Relaxed surfaces of NaGaZn3Se5 (P213)

Miller indices refer to the conventional cell with roughly a = 9.8 Å. A slab's termination, or an adsorbate's site, needn't be the most stable one. Unless it was free, the lattice is the bulk crystal's, which may come from another functional.

A (110) slab (8 Ga, 8 Na, 40 Se and 24 Zn atoms), relaxed in r2SCAN+rVV10:
80
Lattice="9.6657 0 0 0 13.6693 0 0 0 28.1786" pbc="T T F"
Se 7.718 4.072 7.743
Se 4.486 6.381 7.836
Se 5.44 10.255 7.801
Se 6.698 0.064 7.863
Zn 6.137 2.414 8.058
Zn 3.913 8.61 8.455
Se 8.055 7.775 8.746
Zn 5.001 12.342 8.82
Se 3.935 2.423 8.903
Zn 3.259 4.66 8.911
Ga 6.657 5.833 8.897
Na 1.09 11.934 8.901
Se 0.429 1.081 9.329
Se 1.897 9.152 9.612
Zn 6.786 9.589 9.772
Ga 8.013 0.088 9.884
Se 1.29 5.193 10.198
Zn 0.197 7.423 10.335
Na 8.616 3.394 10.425
Se 8.346 11.41 10.521
Se 3.488 12.591 10.654
Zn 5.083 2.892 11.046
Na 3.685 6.886 11.108
Se 6.028 5.168 11.198
Zn 1.657 0.682 11.327
Ga 3.094 10.311 11.389
Se 6.786 1.193 11.696
Se 5.225 9.202 11.754
Na 5.904 12.142 12.318
Se 3.046 2.451 12.413
Ga 1.671 4.425 12.473
Se 8.867 7.848 12.452
Zn 9.287 11.579 12.777
Zn 7.715 5.788 12.898
Se 1.674 10.267 13.334
Zn 8.503 1.555 13.412
Se 0.648 13.657 13.371
Se 9.211 3.932 13.505
Se 2.757 6.201 13.703
Zn 1.027 7.926 13.995
Zn 5.86 9.161 14.183
Se 7.589 10.885 14.476
Se 4.378 13.154 14.673
Zn 3.67 1.862 14.766
Se 5.481 3.43 14.808
Se 6.507 6.819 14.844
Zn 2.883 11.299 15.281
Zn 4.454 5.508 15.402
Se 4.034 9.239 15.727
Ga 6.503 12.662 15.705
Se 7.878 0.966 15.765
Na 1.071 4.945 15.861
Se 0.392 7.885 16.424
Se 1.953 2.225 16.483
Ga 7.927 6.776 16.789
Zn 6.49 2.735 16.852
Se 1.195 11.919 16.98
Zn 0.25 0.526 17.133
Na 8.518 10.2 17.071
Se 8.321 4.496 17.525
Se 3.513 5.677 17.658
Na 3.783 0.024 17.754
Zn 5.03 9.664 17.844
Se 6.123 11.893 17.98
Ga 3.18 3.329 18.295
Zn 1.953 7.497 18.407
Se 6.729 7.934 18.566
Se 5.262 2.336 18.849
Se 8.767 0.994 19.276
Na 5.922 5.153 19.278
Ga 1.824 11.254 19.282
Zn 8.092 12.427 19.267
Zn 0.168 4.745 19.358
Se 3.222 9.311 19.432
Zn 8.746 8.476 19.724
Zn 1.304 1.003 20.121
Se 1.865 3.354 20.316
Se 9.319 10.705 20.342
Se 0.608 6.831 20.378
Se 2.886 13.014 20.435

A (201) slab (12 Ga, 12 Na, 60 Se and 36 Zn atoms), relaxed in r2SCAN+rVV10:
120
Lattice="9.6657 0 0 0 21.6131 0 0 0 29.6427" pbc="T T F"
Se 6.36 3.655 7.488
Se 5.488 21.438 8.324
Se 0.327 4.588 8.469
Na 8.29 6.982 8.527
Zn 5.039 2.13 8.639
Na 1.022 1.71 8.837
Se 6.168 8.848 8.753
Se 9.183 11.851 8.777
Ga 7.859 3.815 9.268
Zn 3.966 20.033 9.41
Se 4.51 17.698 9.48
Zn 7.745 10.284 9.704
Se 8.064 19.274 9.952
Se 7.755 15.408 10.111
Se 3.431 2.788 10.34
Se 1.91 20.823 10.359
Zn 6.825 21.351 10.396
Zn 1.636 4.625 10.452
Zn 5.712 7.436 10.538
Se 8.333 1.742 10.569
Se 3.237 6.585 10.71
Se 2.864 10.595 10.658
Zn 0.783 11.913 10.662
Ga 6.674 17.449 10.65
Ga 1.881 8.476 10.769
Zn 6.181 13.894 10.857
Se 6.87 5.311 10.982
Zn 3.288 16.356 11
Se 9.292 8.433 11.282
Se 3.957 14.196 11.639
Zn 0.221 19.375 11.557
Ga 3.073 0.854 11.726
Se 6.558 11.607 11.684
Na 5.863 2.862 12.071
Se 1.312 17.196 12.108
Zn 8.738 6.185 12.203
Na 3.688 19.135 12.445
Se 5.224 21.543 12.403
Zn 4.472 10.552 12.512
Zn 9.315 2.537 12.667
Se 0.822 4.651 12.684
Se 0.347 13.067 12.786
Se 5.381 8.342 12.9
Na 8.552 15.666 12.896
Se 6.022 17.504 13.053
Zn 3.587 6.716 13.242
Na 1.025 10.119 13.376
Se 8.888 20.435 13.441
Se 1.666 1.381 13.612
Ga 7.89 12.215 13.586
Zn 5.073 15.292 13.557
Se 4.381 4.545 14.033
Se 7.611 2.383 14.499
Ga 1.699 17.166 14.512
Zn 7.682 18.654 14.494
Se 7.936 6.346 14.601
Se 3.5 11.334 14.646
Zn 5.853 0.654 14.713
Zn 1.87 13.178 14.711
Se 1.908 7.689 14.784
Zn 6.703 8.435 14.932
Se 6.74 13.924 14.859
Zn 1.02 20.96 14.93
Se 8.333 10.279 14.997
Se 3.103 15.267 15.042
Zn 2.849 2.959 15.149
Ga 6.532 4.447 15.131
Se 2.778 19.23 15.143
Se 9.214 17.068 15.61
Se 6.498 20.232 16.031
Zn 0.241 6.321 16.085
Ga 3.057 9.398 16.057
Se 4.055 1.178 16.202
Na 5.858 11.494 16.267
Zn 8.42 14.897 16.4
Se 1.189 4.109 16.59
Na 3.719 5.947 16.746
Se 0.548 13.271 16.743
Se 5.18 8.546 16.857
Se 5.655 16.963 16.959
Zn 4.482 19.076 16.976
Zn 9.305 11.061 17.131
Se 0.392 0.07 17.24
Na 8.521 2.478 17.198
Zn 3.905 15.428 17.439
Se 6.145 4.417 17.534
Na 1.03 18.752 17.572
Ga 7.906 20.759 17.917
Se 8.79 7.417 18.004
Se 1.725 10.006 17.958
Zn 5.053 2.238 18.086
Se 4.459 13.18 18.36
Zn 8.121 5.258 18.643
Se 2.037 16.303 18.661
Zn 1.348 7.719 18.786
Ga 6.713 13.137 18.874
Se 8.069 15.028 18.932
Ga 1.841 4.164 18.993
Zn 5.616 9.7 18.981
Se 7.697 11.018 18.985
Zn 0.879 14.177 19.105
Se 3.501 19.871 19.074
Zn 1.992 0.263 19.247
Zn 6.469 16.988 19.191
Se 6.743 0.79 19.284
Se 8.264 18.825 19.303
Se 2.922 6.205 19.531
Se 3.231 2.339 19.69
Zn 2.912 11.329 19.938
Zn 8.799 1.58 20.233
Se 9.343 3.915 20.163
Ga 3.026 17.798 20.374
Na 5.855 19.903 20.806
Se 4.35 9.762 20.866
Se 1.335 12.766 20.89
Zn 0.206 19.483 21.003
Na 3.457 14.631 21.116
Se 5.16 17.026 21.174
Se 0.656 0.175 21.319
Se 1.527 17.958 22.154

A (221) slab (16 Ga, 16 Na, 80 Se and 48 Zn atoms), relaxed in r2SCAN+rVV10 with the first 77 atoms held:
160
Lattice="13.6693 0 0 6.8347 20.504 0 0 0 29.513" pbc="T T F"
Se 11.365 2.813 11.644
Se 11.417 9.648 11.645
Se 6.835 14.483 11.658
Zn 13.133 7.853 11.763
Se 4.435 11.852 11.765
Se 15.404 8.784 11.889
Se 16.466 15.593 11.852
Se 17.087 19.526 11.89
Se 5.67 4.367 12.084
Zn 19.435 18.741 12.223
Se 0.621 0.008 12.437
Na 8.411 3.329 12.376
Ga 14.661 14.148 12.576
Se 12.692 15.46 13.041
Se 7.974 10.762 13.219
Zn 6.302 8.922 13.275
Se 12.652 6.156 13.376
Na 13.669 10.866 13.369
Zn 14.686 4.909 13.5
Zn 10.785 13.939 13.582
Ga 10.252 10.104 13.72
Zn 4.971 0.462 13.854
Se 7.353 1.148 14.049
Zn 8.92 6.333 14.007
Ga 6.835 15.139 13.978
Na 8.676 18.137 13.987
Zn 11.321 2.69 14.127
Zn 17.623 12.158 14.085
Zn 16.069 20.073 14.107
Ga 16.095 8.452 14.187
Se 19.391 17.276 14.232
Zn 5.281 5.445 14.258
Se 3.417 2.157 14.507
Se 2.899 6.101 14.537
Zn 1.332 0.995 14.607
Se 15.352 12.961 14.573
Se 4.395 9.765 14.652
Na 17.087 15.51 14.73
Se 6.835 7.174 14.815
Se 9.113 15.335 14.781
Se 13.669 3.091 14.88
Se 11.365 11.926 14.866
Se 11.417 18.761 14.866
Se 11.27 0.461 14.987
Zn 13.133 16.966 14.985
Se 9.631 4.202 15.074
Se 10.252 8.135 15.112
Se 15.404 17.897 15.111
Se 5.67 13.48 15.306
Zn 12.601 7.35 15.445
Na 8.411 12.442 15.598
Se 14.29 9.121 15.659
Ga 7.826 2.756 15.798
Se 5.857 4.069 16.262
Se 7.974 19.875 16.441
Zn 6.302 18.035 16.496
Se 12.652 15.269 16.598
Na 13.669 19.979 16.591
Zn 14.686 14.022 16.722
Zn 3.95 2.548 16.804
Ga 10.252 19.217 16.942
Zn 4.971 9.575 17.076
Ga 13.669 3.748 17.2
Na 15.51 6.746 17.209
Zn 8.92 15.446 17.229
Zn 10.788 0.767 17.307
Zn 9.235 8.682 17.328
Se 7.353 10.261 17.271
Zn 11.321 11.803 17.349
Ga 16.095 17.565 17.409
Se 12.556 5.885 17.454
Zn 5.281 14.558 17.48
Se 17.087 11.27 17.729
Se 8.518 1.57 17.795
Zn 15.001 10.108 17.829
Se 16.568 15.214 17.759
Se 18.064 18.878 17.873
Se 14.148 3.561 7.631
Zn 11.932 2.784 8.018
Se 10.285 4.421 7.976
Zn 2.223 2.097 8.225
Se 11.389 0.481 8.402
Se 4.475 2.668 8.42
Zn 4.48 5.038 8.372
Se 6.811 5.637 8.424
Se 2.826 6.634 8.591
Se 8.669 20.238 8.645
Zn 8.157 3.704 8.678
Zn 20.08 19.634 9.027
Ga 14.72 5.287 9.357
Se 12.747 6.59 9.672
Se 7.992 1.643 9.93
Se 13.697 18.104 9.907
Se 19.488 17.576 9.99
Zn 10.984 5.004 10.307
Zn 13.232 20.404 10.32
Na 13.724 1.949 10.445
Ga 10.254 1.012 10.489
Se 14.203 12.601 10.73
Zn 7.759 16.517 10.734
Zn 4.02 3.097 10.822
Ga 6.801 6.137 10.81
Na 8.671 8.921 10.791
Se 5.864 8.312 10.96
Ga 9.283 19.878 10.962
Zn 11.936 11.901 11.13
Se 10.323 13.599 11.07
Zn 15.724 17.754 11.095
Se 1.768 3.945 11.299
Zn 18.152 14.105 11.348
Zn 12.152 16.958 11.299
Se 9.795 17.539 11.281
Se 4.435 0.647 11.43
Zn 15.935 11.042 11.372
Se 9.141 6.159 11.53
Na 3.553 6.542 11.485
Zn 8.381 12.595 11.866
Na 10.248 4.261 17.856
Se 6.836 16.279 17.936
Se 2.265 3.926 18.02
Se 13.669 12.192 17.991
Se 4.457 0.56 18.07
Se 4.558 7.374 18.078
Se 11.313 9.537 18.08
Zn 6.277 5.63 18.242
Se 9.607 13.314 18.184
Se 8.557 6.502 18.327
Se 10.236 17.313 18.337
Se 12.559 2.032 18.499
Zn 12.591 16.531 18.684
Na 1.711 0.98 18.897
Se 14.353 18.242 18.852
Ga 7.774 11.914 19.078
Se 5.874 13.27 19.524
Zn 8.004 3.106 19.635
Se 14.793 8.446 19.615
Se 5.78 3.77 19.809
Zn 12.963 6.791 19.906
Zn 17.601 11.811 20.036
Ga 3.46 8.028 20.207
Na 6.833 8.878 20.153
Zn 12.012 3.574 20.27
Zn 2.091 4.792 20.272
Zn 10.838 10.006 20.43
Ga 13.674 12.95 20.382
Na 15.348 15.893 20.511
Se 12.578 15.084 20.632
Ga 9.243 6.372 20.712
Se 9.772 3.92 20.974
Se 8.635 10.905 21.021
Se 15.922 13.15 21.194
Na 10.388 13.27 21.182
Se 13.65 4.841 21.316
Zn 5.794 5.585 21.338
Se 11.164 7.641 21.256
Se 4.392 9.811 21.39
Se 3.464 6.096 21.687
Se 12.491 11.312 21.664
Na 15.215 10.443 22
Se 7.485 6.902 22.182

A (100) slab (8 Ga, 8 Na, 40 Se and 24 Zn atoms), relaxed in r2SCAN+rVV10:
80
Lattice="9.6657 0 0 0 9.6657 0 0 0 35.5906" pbc="T T F"
Se 5.405 4.282 7.255
Na 5.713 7.064 8.039
Se 8.475 6.578 8.336
Zn 7.353 4.5 8.59
Zn 4.148 3.307 8.897
Se 2.031 4.449 9.454
Se 8.293 2.527 9.642
Se 4.521 1.193 10.06
Ga 2.944 6.328 10.506
Zn 8.653 7.299 10.52
Se 5.206 6.146 10.887
Zn 0.295 3.615 11.029
Ga 6.704 1.504 11.098
Se 1.546 8.089 11.124
Zn 3.03 0.363 11.854
Se 7.668 9.092 11.887
Na 3.82 3.625 11.99
Se 9.011 5.469 12.265
Se 1.293 1.987 12.595
Zn 5.754 7.797 12.601
Se 6.208 2.703 13.23
Zn 1.113 6.796 13.287
Se 4.001 8.939 13.729
Na 8.588 1.088 14.082
Zn 7.707 4.473 14.075
Se 2.818 5.248 14.219
Ga 1.702 3.136 14.676
Se 6.505 6.541 14.677
Zn 5.173 1.087 14.776
Se 0.367 8.394 14.99
Se 9.256 3.586 15.78
Zn 4.474 5.914 15.963
Se 3.109 1.754 16.067
Ga 7.908 7.929 16.065
Se 6.805 0.374 16.518
Na 1.094 5.951 16.691
Zn 1.866 9.342 16.697
Se 5.536 4.097 17.094
Zn 8.546 1.857 17.43
Se 3.55 7.667 17.417
Zn 3.714 2.975 18.16
Se 8.383 6.831 18.174
Se 0.703 0.736 18.497
Zn 6.699 5.157 18.893
Na 5.927 8.548 18.9
Se 1.972 4.458 19.073
Se 7.941 3.079 19.524
Ga 3.076 6.57 19.526
Zn 9.307 8.585 19.627
Se 4.423 1.247 19.811
Se 5.2 6.104 20.6
Zn 0.34 3.746 20.814
Ga 6.535 1.697 20.914
Se 1.672 7.957 20.914
Se 7.651 9.25 21.371
Zn 2.874 0.359 21.516
Na 3.755 3.745 21.508
Se 8.834 5.559 21.861
Zn 5.946 7.702 22.303
Se 1.376 2.13 22.36
Se 6.126 2.846 22.996
Zn 0.921 6.701 22.989
Se 4.178 9.03 23.325
Na 8.653 1.208 23.6
Zn 7.863 4.469 23.736
Se 2.836 5.406 23.704
Ga 1.871 3.329 24.493
Se 6.378 6.41 24.467
Zn 5.128 1.218 24.561
Se 0.373 8.353 24.704
Zn 3.82 7.2 25.07
Ga 7.777 8.17 25.084
Se 9.354 3.64 25.53
Se 3.46 2.306 25.949
Se 6.864 0.384 26.137
Zn 8.981 1.526 26.693
Zn 2.52 0.333 27.001
Se 3.642 7.921 27.255
Na 0.88 7.435 27.551
Se 0.572 0.551 28.336
